Relaxed structures: F-43m GaN(100) on Ia-3 Sc2O3(100)

10 cells of GaN(100) on 1 of Sc2O3(100), with [012] along [001]; the film is strained by −2.1% and −2.1% in the plane and +2.2% along its normal. The learned potential PET-MAD placed the film on the substrate, for up to three pairs of terminations. DFT then relaxed up to 6 Å on each side of the interface, with the rest of the substrate held and the rest of the film rigid, and the same atoms of each slab alone.

The interface (Ga90N90O96Sc64), relaxed in r2SCAN+rVV10:
340
Lattice="9.8413 0 0 0 9.8413 0 0 0 56" pbc="T T F"
O 6.272 3.726 7.226
O 8.486 6.121 7.225
Sc 7.379 4.925 8.342
Sc 5.436 2.523 8.385
Sc 9.33 7.316 8.389
Sc 2.461 0.001 8.794
O 3.631 1.706 9.074
O 1.294 8.139 9.072
O 6.395 1.089 9.375
O 8.736 3.509 9.38
O 6.023 6.335 9.379
O 8.369 8.752 9.376
O 1.22 0.989 9.88
O 6.046 3.674 9.897
O 8.712 6.167 9.896
O 3.703 8.853 9.882
Sc 7.507 2.391 10.548
Sc 7.256 7.45 10.549
Sc 5.036 0.363 10.652
Sc 2.496 2.328 10.747
Sc 2.428 7.515 10.748
Sc 9.727 9.479 10.654
Sc 9.573 4.614 10.768
Sc 5.191 5.227 10.769
O 8.817 1.152 11.631
O 3.816 3.744 11.573
O 1.106 6.099 11.572
O 5.946 8.691 11.632
O 1.144 3.413 11.883
O 3.778 6.429 11.883
O 3.425 1.072 11.954
O 8.262 3.804 12.034
O 6.502 6.04 12.034
O 1.496 8.77 11.954
O 6.117 1.499 12.082
O 8.647 8.345 12.082
Sc 2.46 4.919 12.7
Sc 7.38 0 12.785
Sc 9.483 2.446 13.116
Sc 4.604 2.463 13.111
Sc 0.318 7.379 13.111
Sc 5.28 7.397 13.116
Sc 2.46 0 13.485
Sc 7.38 4.921 13.517
O 1.17 1.522 14.176
O 6.091 3.399 14.176
O 8.671 6.442 14.176
O 3.75 8.32 14.176
O 8.32 1.066 14.28
O 3.399 3.855 14.28
O 1.522 5.987 14.28
O 6.442 8.775 14.28
O 3.855 1.17 14.631
O 8.775 3.75 14.631
O 5.987 6.091 14.631
O 1.066 8.671 14.631
Sc 0 0.351 15.57
Sc 2.46 2.46 15.57
Sc 7.381 2.46 15.57
Sc 4.921 4.57 15.57
Sc 0 5.272 15.57
Sc 2.46 7.381 15.57
Sc 7.381 7.381 15.57
Sc 4.921 9.49 15.57
O 5.987 1.17 16.509
O 1.066 3.75 16.509
O 3.855 6.091 16.509
O 8.775 8.671 16.509
O 1.522 1.066 16.86
O 6.442 3.855 16.86
O 8.32 5.987 16.86
O 3.399 8.775 16.86
O 8.671 1.522 16.964
O 3.75 3.399 16.964
O 1.17 6.442 16.964
O 6.091 8.32 16.964
Sc 7.381 0 17.679
Sc 2.46 4.921 17.679
Sc 0.351 2.46 18.03
Sc 5.272 2.46 18.03
Sc 4.57 7.381 18.03
Sc 9.49 7.381 18.03
Sc 2.46 0 18.382
Sc 7.381 4.921 18.382
O 3.75 1.522 19.096
O 8.671 3.399 19.096
O 6.091 6.442 19.096
O 1.17 8.32 19.096
O 6.442 1.066 19.201
O 1.522 3.855 19.201
O 3.399 5.987 19.201
O 8.32 8.775 19.201
O 1.066 1.17 19.552
O 5.987 3.75 19.552
O 8.775 6.091 19.552
O 3.855 8.671 19.552
Sc 4.921 0.351 20.491
Sc 2.46 2.46 20.491
Sc 7.381 2.46 20.491
Sc 0 4.57 20.491
Sc 4.921 5.272 20.491
Sc 2.46 7.381 20.491
Sc 7.381 7.381 20.491
Sc 0 9.49 20.491
O 8.775 1.17 21.43
O 3.855 3.75 21.43
O 1.066 6.091 21.43
O 5.987 8.671 21.43
O 3.399 1.066 21.781
O 8.32 3.855 21.781
O 6.442 5.987 21.781
O 1.522 8.775 21.781
O 6.091 1.522 21.885
O 1.17 3.399 21.885
O 3.75 6.442 21.885
O 8.671 8.32 21.885
Sc 7.384 0.026 22.584
Sc 2.473 4.907 22.638
Sc 9.472 2.467 22.944
Sc 0.342 7.386 22.915
Sc 5.232 7.372 22.946
Sc 4.573 2.502 22.983
Sc 2.429 0.054 23.25
Sc 7.333 4.869 23.335
O 1.156 1.561 23.947
O 3.738 8.429 23.951
O 8.304 1.093 24.094
O 6.092 3.373 24.131
O 1.414 5.99 24.069
O 8.625 6.4 24.092
O 6.395 8.778 24.11
O 3.42 3.831 24.172
O 1.038 8.687 24.336
O 3.858 1.229 24.451
O 8.786 3.755 24.475
O 5.971 6.073 24.496
Sc 0.06 5.235 25.262
Sc 7.406 7.505 25.259
Sc 4.902 9.644 25.323
Sc 0.024 0.314 25.362
Sc 2.358 2.445 25.414
Sc 2.475 7.616 25.383
Sc 7.367 2.343 25.484
Sc 4.936 4.662 25.563
O 3.455 6.018 25.743
O 8.73 8.686 26.092
O 1.15 3.92 26.284
O 1.639 0.795 26.43
O 6.282 0.809 26.358
O 6.685 3.834 26.771
O 3.779 8.755 26.758
O 8.802 1.487 26.885
O 1.151 6.799 26.9
O 3.546 2.725 27.152
O 6.718 7.476 27.197
Sc 2.278 5.173 27.307
Sc 7.603 9.597 27.572
O 4.447 5.237 27.666
Sc 2.988 0.873 27.969
Sc 4.683 7.211 27.999
Ga 9.678 2.086 28.367
Ga 6.737 3.217 28.462
Ga 1.349 7.779 28.485
Ga 7.486 6.462 28.624
Ga 3.919 3.77 28.691
N 1.322 1.603 29.329
N 8.993 5.692 29.336
N 3.03 7.493 29.332
N 8.216 2.664 29.436
N 2.308 4.502 29.377
N 0.021 8.634 29.365
N 4.115 0.629 29.55
N 7.056 9.546 29.476
N 5.942 6.642 29.635
N 5.389 3.464 29.713
Ga 0.695 0.164 30.539
Ga 1.726 3.079 30.549
Ga 7.598 1.103 30.599
Ga 8.634 4.222 30.571
Ga 2.65 6.011 30.567
Ga 9.478 7.14 30.586
Ga 3.606 9.003 30.582
Ga 4.696 1.936 30.731
Ga 5.643 5.128 30.744
Ga 6.542 8.187 30.667
N 9.103 0.691 31.736
N 0.247 3.632 31.692
N 1.153 6.559 31.691
N 2.127 9.496 31.74
N 6.195 1.605 31.845
N 3.171 2.602 31.762
N 7.16 4.614 31.791
N 4.097 5.568 31.781
N 8.046 7.602 31.787
N 5.046 8.539 31.81
Ga 2.643 1.127 32.896
Ga 9.57 2.165 32.879
Ga 6.635 3.127 32.923
Ga 3.633 4.075 32.916
Ga 0.701 5.098 32.885
Ga 7.6 6.113 32.927
Ga 4.602 7.053 32.926
Ga 1.654 8.028 32.884
Ga 8.584 9.069 32.908
Ga 5.611 0.149 32.953
N 1.184 1.653 34.048
N 5.133 3.616 34.05
N 4.123 0.667 34.062
N 8.106 2.633 34.059
N 2.163 4.602 34.051
N 9.075 5.585 34.053
N 6.098 6.569 34.056
N 3.126 7.553 34.056
N 0.202 8.537 34.054
N 7.102 9.516 34.071
Ga 0.695 0.173 35.201
Ga 7.584 1.157 35.201
Ga 4.631 2.141 35.201
Ga 1.679 3.125 35.201
Ga 8.568 4.109 35.201
Ga 5.615 5.093 35.201
Ga 2.663 6.077 35.201
Ga 9.552 7.061 35.201
Ga 6.6 8.046 35.201
Ga 3.647 9.03 35.201
N 9.06 0.665 36.351
N 6.108 1.649 36.351
N 3.155 2.633 36.351
N 0.203 3.617 36.351
N 7.092 4.601 36.351
N 4.139 5.585 36.351
N 1.187 6.569 36.351
N 8.076 7.554 36.351
N 5.123 8.538 36.351
N 2.171 9.522 36.351
Ga 5.615 0.173 37.5
Ga 2.663 1.157 37.5
Ga 9.552 2.141 37.5
Ga 6.6 3.125 37.5
Ga 3.647 4.109 37.5
Ga 0.695 5.093 37.5
Ga 7.584 6.077 37.5
Ga 4.631 7.061 37.5
Ga 1.679 8.046 37.5
Ga 8.568 9.03 37.5
N 4.139 0.665 38.65
N 1.187 1.649 38.65
N 8.076 2.633 38.65
N 5.123 3.617 38.65
N 2.171 4.601 38.65
N 9.06 5.585 38.65
N 6.108 6.569 38.65
N 3.155 7.554 38.65
N 0.203 8.538 38.65
N 7.092 9.522 38.65
Ga 0.695 0.173 39.799
Ga 7.584 1.157 39.799
Ga 4.631 2.141 39.799
Ga 1.679 3.125 39.799
Ga 8.568 4.109 39.799
Ga 5.615 5.093 39.799
Ga 2.663 6.077 39.799
Ga 9.552 7.061 39.799
Ga 6.6 8.046 39.799
Ga 3.647 9.03 39.799
N 9.06 0.665 40.948
N 6.108 1.649 40.948
N 3.155 2.633 40.948
N 0.203 3.617 40.948
N 7.092 4.601 40.948
N 4.139 5.585 40.948
N 1.187 6.569 40.948
N 8.076 7.554 40.948
N 5.123 8.538 40.948
N 2.171 9.522 40.948
Ga 5.615 0.173 42.098
Ga 2.663 1.157 42.098
Ga 9.552 2.141 42.098
Ga 6.6 3.125 42.098
Ga 3.647 4.109 42.098
Ga 0.695 5.093 42.098
Ga 7.584 6.077 42.098
Ga 4.631 7.061 42.098
Ga 1.679 8.046 42.098
Ga 8.568 9.03 42.098
N 4.139 0.665 43.247
N 1.187 1.649 43.247
N 8.076 2.633 43.247
N 5.123 3.617 43.247
N 2.171 4.601 43.247
N 9.06 5.585 43.247
N 6.108 6.569 43.247
N 3.155 7.554 43.247
N 0.203 8.538 43.247
N 7.092 9.522 43.247
Ga 0.694 0.173 44.39
Ga 7.583 1.158 44.391
Ga 4.631 2.142 44.39
Ga 1.678 3.126 44.391
Ga 8.567 4.11 44.39
Ga 5.615 5.094 44.391
Ga 2.663 6.078 44.39
Ga 9.552 7.063 44.391
Ga 6.599 8.046 44.39
Ga 3.647 9.031 44.391
N 9.062 0.666 45.534
N 6.103 1.651 45.534
N 3.157 2.635 45.534
N 0.199 3.619 45.534
N 7.094 4.603 45.534
N 4.135 5.587 45.534
N 1.189 6.571 45.534
N 8.072 7.555 45.534
N 5.126 8.539 45.534
N 2.167 9.524 45.534
Ga 5.615 0.174 46.687
Ga 2.661 1.16 46.686
Ga 9.552 2.142 46.687
Ga 6.598 3.128 46.686
Ga 3.647 4.11 46.687
Ga 0.693 5.096 46.686
Ga 7.583 6.078 46.687
Ga 4.63 7.065 46.686
Ga 1.678 8.047 46.687
Ga 8.566 9.033 46.686
N 4.17 0.764 47.845
N 1.154 1.555 47.848
N 8.107 2.732 47.845
N 5.091 3.523 47.848
N 2.202 4.7 47.845
N 9.027 5.491 47.848
N 6.138 6.669 47.845
N 3.123 7.46 47.848
N 0.233 8.637 47.845
N 7.059 9.428 47.848
Ga 7.584 1.16 48.44
Ga 1.679 3.128 48.44
Ga 5.615 5.096 48.44
Ga 9.552 7.065 48.44
Ga 3.647 9.033 48.44
